Relaxed structures from a DFT study of HF adsorbed on Si-terminated TaSi2(10-12)

They can include metastable forms and reference structures, such as a clean host or a free molecule. Learned potentials proposed many of the starting structures, and made any amorphous part.

A slab (FHSi60Ta27), relaxed in rev-vdW-DF2 with the first 45 atoms held:
89
Lattice="14.3049 0 0 -4.6427 10.6756 0 0 0 22.5" pbc="T T F"
Si 10.787 1.638 6
Si 6.519 2.264 6.038
Si -0.298 5.197 6
Si 9.74 5.822 6.038
Si 2.923 8.755 6
Si -1.344 9.381 6.038
Si 13.721 0.529 6.488
Si 2.636 4.087 6.488
Si 5.857 7.646 6.488
Ta 8.317 0.564 6.88
Si 4.068 1.101 6.86
Ta 11.538 4.123 6.88
Si 7.289 4.66 6.86
Ta 0.454 7.681 6.88
Si 10.509 8.218 6.86
Ta 0.257 3.004 7.31
Ta 3.478 6.563 7.31
Ta 6.698 10.121 7.31
Ta 1.67 0.107 7.74
Ta 4.891 3.665 7.74
Ta 8.112 7.224 7.74
Si 9.069 3.049 7.759
Si -2.015 6.607 7.759
Si 1.205 10.166 7.759
Si 12.182 1.921 8.132
Si 1.098 5.48 8.132
Si 4.319 9.038 8.132
Si 6.761 2.045 8.581
Si 2.493 2.671 8.62
Si 9.981 5.604 8.581
Si 5.714 6.229 8.62
Si -1.103 9.162 8.581
Si 8.935 9.788 8.62
Si 9.695 0.936 9.069
Si -1.389 4.494 9.069
Si 1.831 8.053 9.069
Si 0.042 1.508 9.442
Si 3.263 5.067 9.442
Si 6.483 8.625 9.442
Ta 4.291 0.971 9.461
Ta 7.512 4.53 9.461
Ta 10.733 8.088 9.461
Ta 10.536 3.411 9.891
Ta -0.548 6.97 9.891
Ta 2.672 10.528 9.891
Ta 11.949 0.514 10.298
Si 5.046 3.442 10.313
Ta 0.865 4.073 10.302
Si 8.267 7 10.312
Ta 4.086 7.632 10.302
Si -2.815 10.561 10.312
Si 8.179 2.325 10.697
Si 11.401 5.885 10.697
Si 0.316 9.443 10.698
Si 12.777 3.083 11.174
Si 1.693 6.643 11.175
Si 4.913 10.2 11.174
Si 2.701 2.46 11.26
Si 5.922 6.018 11.26
Si 9.143 9.576 11.259
Si 5.649 1.361 11.714
Si 8.871 4.918 11.71
Si -2.219 8.479 11.723
Ta 0.286 1.41 12.023
Ta 3.509 4.97 12.023
Ta 6.729 8.529 12.022
Si 10.402 1.927 12.209
Si -0.678 5.484 12.208
Si 2.541 9.044 12.213
Ta 3.324 0.231 12.387
Ta 6.546 3.79 12.387
Ta 9.766 7.347 12.386
Ta 7.915 0.916 12.84
Ta 11.135 4.473 12.84
Ta 0.049 8.032 12.84
Si 12.203 0.27 12.938
Si 1.127 3.824 12.944
Si 4.349 7.389 12.945
Si 4.155 2.668 13.239
Si 7.379 6.225 13.238
Si -3.715 9.788 13.241
Si 12.767 2.648 13.578
Si 8.866 3.317 13.62
Si 1.682 6.205 13.578
Si -2.212 6.863 13.62
Si 4.919 9.777 13.58
Si 1.002 10.432 13.619
H 9.044 8.814 15.091
F 8.445 8.891 15.822

A slab (FHSi60Ta27), relaxed in rev-vdW-DF2 with the first 45 atoms held:
89
Lattice="14.3049 0 0 -4.6427 10.6756 0 0 0 22.5" pbc="T T F"
Si 10.787 1.638 6
Si 6.519 2.264 6.038
Si -0.298 5.197 6
Si 9.74 5.822 6.038
Si 2.923 8.755 6
Si -1.344 9.381 6.038
Si 13.721 0.529 6.488
Si 2.636 4.087 6.488
Si 5.857 7.646 6.488
Ta 8.317 0.564 6.88
Si 4.068 1.101 6.86
Ta 11.538 4.123 6.88
Si 7.289 4.66 6.86
Ta 0.454 7.681 6.88
Si 10.509 8.218 6.86
Ta 0.257 3.004 7.31
Ta 3.478 6.563 7.31
Ta 6.698 10.121 7.31
Ta 1.67 0.107 7.74
Ta 4.891 3.665 7.74
Ta 8.112 7.224 7.74
Si 9.069 3.049 7.759
Si -2.015 6.607 7.759
Si 1.205 10.166 7.759
Si 12.182 1.921 8.132
Si 1.098 5.48 8.132
Si 4.319 9.038 8.132
Si 6.761 2.045 8.581
Si 2.493 2.671 8.62
Si 9.981 5.604 8.581
Si 5.714 6.229 8.62
Si -1.103 9.162 8.581
Si 8.935 9.788 8.62
Si 9.695 0.936 9.069
Si -1.389 4.494 9.069
Si 1.831 8.053 9.069
Si 0.042 1.508 9.442
Si 3.263 5.067 9.442
Si 6.483 8.625 9.442
Ta 4.291 0.971 9.461
Ta 7.512 4.53 9.461
Ta 10.733 8.088 9.461
Ta 10.536 3.411 9.891
Ta -0.548 6.97 9.891
Ta 2.672 10.528 9.891
Ta 11.949 0.515 10.302
Si 5.046 3.442 10.312
Ta 0.866 4.073 10.302
Si 8.269 7.002 10.312
Ta 4.086 7.632 10.298
Si -2.817 10.559 10.313
Si 8.18 2.326 10.697
Si 11.4 5.884 10.698
Si 0.315 9.442 10.697
Si 12.778 3.084 11.174
Si 1.692 6.641 11.174
Si 4.914 10.2 11.174
Si 2.701 2.46 11.26
Si 5.923 6.018 11.259
Si 9.142 9.577 11.26
Si 5.651 1.36 11.71
Si 8.865 4.921 11.723
Si -2.214 8.478 11.714
Ta 0.288 1.412 12.023
Ta 3.508 4.971 12.022
Ta 6.727 8.527 12.023
Si 10.406 1.925 12.208
Si -0.68 5.485 12.213
Si 2.539 9.044 12.209
Ta 3.325 0.231 12.387
Ta 6.545 3.789 12.387
Ta 9.766 7.348 12.387
Ta 7.914 0.914 12.84
Ta 11.134 4.474 12.84
Ta 0.051 8.033 12.84
Si 12.211 0.266 12.944
Si 1.128 3.831 12.945
Si 4.338 7.387 12.938
Si 4.159 2.667 13.238
Si 7.37 6.229 13.241
Si -3.709 9.785 13.239
Si 12.766 2.647 13.578
Si 8.873 3.305 13.62
Si 1.699 6.219 13.581
Si -2.219 6.874 13.619
Si 4.903 9.764 13.578
Si 1.002 10.434 13.621
H 5.786 5.291 15.084
F 5.185 5.402 15.809

A slab (FHSi60Ta27), relaxed in rev-vdW-DF2 with the first 45 atoms held:
89
Lattice="14.3049 0 0 -4.6427 10.6756 0 0 0 22.5" pbc="T T F"
Si 10.787 1.638 6
Si 6.519 2.264 6.038
Si -0.298 5.197 6
Si 9.74 5.822 6.038
Si 2.923 8.755 6
Si -1.344 9.381 6.038
Si 13.721 0.529 6.488
Si 2.636 4.087 6.488
Si 5.857 7.646 6.488
Ta 8.317 0.564 6.88
Si 4.068 1.101 6.86
Ta 11.538 4.123 6.88
Si 7.289 4.66 6.86
Ta 0.454 7.681 6.88
Si 10.509 8.218 6.86
Ta 0.257 3.004 7.31
Ta 3.478 6.563 7.31
Ta 6.698 10.121 7.31
Ta 1.67 0.107 7.74
Ta 4.891 3.665 7.74
Ta 8.112 7.224 7.74
Si 9.069 3.049 7.759
Si -2.015 6.607 7.759
Si 1.205 10.166 7.759
Si 12.182 1.921 8.132
Si 1.098 5.48 8.132
Si 4.319 9.038 8.132
Si 6.761 2.045 8.581
Si 2.493 2.671 8.62
Si 9.981 5.604 8.581
Si 5.714 6.229 8.62
Si -1.103 9.162 8.581
Si 8.935 9.788 8.62
Si 9.695 0.936 9.069
Si -1.389 4.494 9.069
Si 1.831 8.053 9.069
Si 0.042 1.508 9.442
Si 3.263 5.067 9.442
Si 6.483 8.625 9.442
Ta 4.291 0.971 9.461
Ta 7.512 4.53 9.461
Ta 10.733 8.088 9.461
Ta 10.536 3.411 9.891
Ta -0.548 6.97 9.891
Ta 2.672 10.528 9.891
Ta 11.949 0.514 10.3
Si 5.046 3.442 10.312
Ta 0.865 4.073 10.301
Si 8.268 7 10.313
Ta 4.086 7.633 10.305
Si -2.818 10.559 10.313
Si 8.179 2.328 10.697
Si 11.399 5.884 10.698
Si 0.314 9.444 10.697
Si 12.777 3.083 11.177
Si 1.693 6.641 11.175
Si 4.917 10.209 11.174
Si 2.7 2.458 11.259
Si 5.924 6.016 11.256
Si 9.143 9.576 11.259
Si 5.648 1.36 11.715
Si 8.87 4.918 11.712
Si -2.214 8.477 11.714
Ta 0.287 1.41 12.023
Ta 3.508 4.967 12.023
Ta 6.729 8.527 12.022
Si 10.405 1.925 12.209
Si -0.682 5.484 12.209
Si 2.537 9.042 12.207
Ta 3.324 0.23 12.388
Ta 6.545 3.788 12.386
Ta 9.766 7.347 12.388
Ta 7.913 0.915 12.84
Ta 11.133 4.473 12.839
Ta 0.05 8.031 12.84
Si 12.215 0.256 12.942
Si 1.122 3.819 12.944
Si 4.347 7.363 12.946
Si 4.155 2.666 13.239
Si 7.376 6.226 13.238
Si -3.707 9.784 13.24
Si 12.751 2.634 13.581
Si 8.867 3.315 13.621
Si 1.67 6.193 13.577
Si -2.218 6.873 13.62
Si 4.859 9.715 13.558
Si 1.002 10.431 13.621
H 9.778 0.776 15.385
F 10.252 1.248 16.059

A slab (FHSi60Ta27), relaxed in rev-vdW-DF2 with the first 45 atoms held:
89
Lattice="14.3049 0 0 -4.6427 10.6756 0 0 0 22.5" pbc="T T F"
Si 10.787 1.638 6
Si 6.519 2.264 6.038
Si -0.298 5.197 6
Si 9.74 5.822 6.038
Si 2.923 8.755 6
Si -1.344 9.381 6.038
Si 13.721 0.529 6.488
Si 2.636 4.087 6.488
Si 5.857 7.646 6.488
Ta 8.317 0.564 6.88
Si 4.068 1.101 6.86
Ta 11.538 4.123 6.88
Si 7.289 4.66 6.86
Ta 0.454 7.681 6.88
Si 10.509 8.218 6.86
Ta 0.257 3.004 7.31
Ta 3.478 6.563 7.31
Ta 6.698 10.121 7.31
Ta 1.67 0.107 7.74
Ta 4.891 3.665 7.74
Ta 8.112 7.224 7.74
Si 9.069 3.049 7.759
Si -2.015 6.607 7.759
Si 1.205 10.166 7.759
Si 12.182 1.921 8.132
Si 1.098 5.48 8.132
Si 4.319 9.038 8.132
Si 6.761 2.045 8.581
Si 2.493 2.671 8.62
Si 9.981 5.604 8.581
Si 5.714 6.229 8.62
Si -1.103 9.162 8.581
Si 8.935 9.788 8.62
Si 9.695 0.936 9.069
Si -1.389 4.494 9.069
Si 1.831 8.053 9.069
Si 0.042 1.508 9.442
Si 3.263 5.067 9.442
Si 6.483 8.625 9.442
Ta 4.291 0.971 9.461
Ta 7.512 4.53 9.461
Ta 10.733 8.088 9.461
Ta 10.536 3.411 9.891
Ta -0.548 6.97 9.891
Ta 2.672 10.528 9.891
Ta 11.949 0.516 10.305
Si 5.045 3.442 10.313
Ta 0.865 4.073 10.3
Si 8.267 7 10.312
Ta 4.086 7.631 10.301
Si -2.817 10.559 10.313
Si 8.177 2.326 10.697
Si 11.4 5.886 10.697
Si 0.315 9.443 10.698
Si 12.781 3.092 11.173
Si 1.693 6.642 11.177
Si 4.914 10.199 11.175
Si 2.702 2.459 11.259
Si 5.921 6.016 11.259
Si 9.144 9.574 11.256
Si 5.649 1.359 11.714
Si 8.869 4.918 11.715
Si -2.215 8.477 11.712
Ta 0.287 1.41 12.022
Ta 3.507 4.968 12.023
Ta 6.729 8.525 12.023
Si 10.401 1.925 12.207
Si -0.678 5.484 12.209
Si 2.538 9.042 12.209
Ta 3.324 0.23 12.388
Ta 6.545 3.789 12.388
Ta 9.766 7.347 12.386
Ta 7.914 0.914 12.84
Ta 11.134 4.473 12.84
Ta 0.049 8.032 12.839
Si 12.211 0.245 12.946
Si 1.131 3.814 12.942
Si 4.343 7.378 12.944
Si 4.156 2.667 13.24
Si 7.375 6.225 13.239
Si -3.708 9.785 13.238
Si 12.723 2.598 13.557
Si 8.865 3.314 13.621
Si 1.666 6.193 13.58
Si -2.217 6.873 13.621
Si 4.89 9.752 13.577
Si 1.003 10.431 13.62
H -1.276 4.337 15.384
F -0.784 4.79 16.058

A slab (FHSi60Ta27), relaxed in rev-vdW-DF2 with the first 45 atoms held:
89
Lattice="14.3049 0 0 -4.6427 10.6756 0 0 0 22.5" pbc="T T F"
Si 10.787 1.638 6
Si 6.519 2.264 6.038
Si -0.298 5.197 6
Si 9.74 5.822 6.038
Si 2.923 8.755 6
Si -1.344 9.381 6.038
Si 13.721 0.529 6.488
Si 2.636 4.087 6.488
Si 5.857 7.646 6.488
Ta 8.317 0.564 6.88
Si 4.068 1.101 6.86
Ta 11.538 4.123 6.88
Si 7.289 4.66 6.86
Ta 0.454 7.681 6.88
Si 10.509 8.218 6.86
Ta 0.257 3.004 7.31
Ta 3.478 6.563 7.31
Ta 6.698 10.121 7.31
Ta 1.67 0.107 7.74
Ta 4.891 3.665 7.74
Ta 8.112 7.224 7.74
Si 9.069 3.049 7.759
Si -2.015 6.607 7.759
Si 1.205 10.166 7.759
Si 12.182 1.921 8.132
Si 1.098 5.48 8.132
Si 4.319 9.038 8.132
Si 6.761 2.045 8.581
Si 2.493 2.671 8.62
Si 9.981 5.604 8.581
Si 5.714 6.229 8.62
Si -1.103 9.162 8.581
Si 8.935 9.788 8.62
Si 9.695 0.936 9.069
Si -1.389 4.494 9.069
Si 1.831 8.053 9.069
Si 0.042 1.508 9.442
Si 3.263 5.067 9.442
Si 6.483 8.625 9.442
Ta 4.291 0.971 9.461
Ta 7.512 4.53 9.461
Ta 10.733 8.088 9.461
Ta 10.536 3.411 9.891
Ta -0.548 6.97 9.891
Ta 2.672 10.528 9.891
Ta 11.949 0.515 10.302
Si 5.046 3.442 10.312
Ta 0.866 4.073 10.302
Si 8.269 7.002 10.311
Ta 4.086 7.632 10.299
Si -2.817 10.559 10.313
Si 8.18 2.326 10.697
Si 11.4 5.884 10.698
Si 0.315 9.442 10.697
Si 12.778 3.084 11.175
Si 1.692 6.641 11.174
Si 4.914 10.2 11.174
Si 2.701 2.46 11.26
Si 5.922 6.018 11.259
Si 9.142 9.577 11.26
Si 5.651 1.36 11.71
Si 8.865 4.921 11.723
Si -2.214 8.478 11.714
Ta 0.288 1.412 12.023
Ta 3.508 4.971 12.021
Ta 6.727 8.527 12.023
Si 10.406 1.925 12.208
Si -0.68 5.485 12.213
Si 2.539 9.044 12.209
Ta 3.325 0.231 12.387
Ta 6.546 3.789 12.386
Ta 9.766 7.348 12.387
Ta 7.914 0.914 12.84
Ta 11.134 4.474 12.84
Ta 0.051 8.033 12.84
Si 12.211 0.266 12.944
Si 1.128 3.83 12.945
Si 4.34 7.386 12.939
Si 4.159 2.667 13.239
Si 7.37 6.23 13.241
Si -3.709 9.785 13.239
Si 12.766 2.647 13.578
Si 8.873 3.304 13.62
Si 1.698 6.218 13.58
Si -2.219 6.874 13.619
Si 4.904 9.765 13.578
Si 1.002 10.434 13.62
H 5.866 5.252 15.108
F 5.273 5.319 15.845
